Relaxed structures: PbSnPo2

Films of PbSnPo2 with (11-20) faces were cut to different thicknesses. Each has the bulk's composition, and bare surfaces. Indices refer to the conventional cell of the ordered crystal (R-3m). On the cubic axes of the simpler crystal in which Sn and Pb aren't told apart, (11-20) is of the type {110}. The in-plane lattice was held at the bulk's, and all atoms relaxed.

PbSnPo2 (R-3m), relaxed in r2SCAN:
{"group": "R-3m", "cell": {"a": 4.658, "c": 22.857}, "sites": [["Pb", "3a", 0, 0, 0], ["Po", "6c", 0, 0, 0.2475], ["Sn", "3b", 0, 0, 0.5]]}

The (11-20) surface of PbSnPo2 (R-3m), 4.6 Å film, relaxed in r2SCAN:
8
Lattice="8.0801 -0.0023 0 -2.6826 7.6081 0 0 0 15.2958" pbc="T T F"
Po 1.41 1.955 6.378
Po 3.988 5.651 6.378
Sn 4.04 -0.001 6.888
Pb -1.341 3.804 6.918
Pb 0 0 8.377
Sn 2.699 3.803 8.408
Po 5.329 1.846 8.918
Po 0.068 5.759 8.918

The (11-20) surface of PbSnPo2 (R-3m), 4.6 Å film, relaxed in PBEsol:
8
Lattice="7.9728 0 0 -2.6448 7.501 0 0 0 15.2958" pbc="T T F"
Po 1.392 1.931 6.343
Po 3.936 5.57 6.343
Sn 3.986 0 6.913
Pb -1.322 3.75 6.956
Pb 0 0 8.339
Sn 2.664 3.75 8.382
Po 5.258 1.819 8.953
Po 0.07 5.682 8.953

The (11-20) surface of PbSnPo2 (R-3m), 6.9 Å film, relaxed in r2SCAN:
12
Lattice="8.0801 -0.0023 0 -2.6826 7.6081 0 0 0 17.5916" pbc="T T F"
Po 1.424 1.937 6.534
Po 3.974 5.669 6.534
Sn 4.04 -0.001 6.634
Pb -1.341 3.804 6.575
Pb 0 0 8.796
Po 5.355 1.897 8.796
Sn 2.699 3.803 8.796
Po 0.043 5.709 8.796
Sn 4.04 -0.001 10.957
Pb -1.341 3.804 11.017
Po 1.424 1.937 11.057
Po 3.974 5.669 11.057

The (11-20) surface of PbSnPo2 (R-3m), 6.9 Å film, relaxed in PBEsol:
12
Lattice="7.9728 0 0 -2.6448 7.501 0 0 0 17.5916" pbc="T T F"
Po 1.412 1.908 6.555
Pb -1.322 3.75 6.577
Po 3.916 5.593 6.555
Sn 3.986 0 6.674
Pb 0 0 8.796
Po 5.295 1.884 8.796
Sn 2.664 3.75 8.796
Po 0.033 5.617 8.796
Sn 3.986 0 10.917
Po 1.412 1.908 11.036
Pb -1.322 3.75 11.015
Po 3.916 5.593 11.036

The (11-20) surface of PbSnPo2 (R-3m), 9.2 Å film, relaxed in r2SCAN:
16
Lattice="8.0801 -0.0023 0 -2.6826 7.6081 0 0 0 19.8873" pbc="T T F"
Po 1.411 1.927 6.241
Po 3.986 5.679 6.241
Pb -1.341 3.804 6.715
Sn 4.04 -0.001 6.778
Pb 0 0 8.298
Sn 2.699 3.803 8.263
Po 5.351 1.891 8.776
Po 0.046 5.715 8.776
Po 1.388 1.911 11.111
Po 4.01 5.695 11.111
Sn 4.04 -0.001 11.624
Pb -1.341 3.804 11.589
Sn 2.699 3.803 13.109
Pb 0 0 13.172
Po 5.328 1.875 13.646
Po 0.07 5.731 13.646
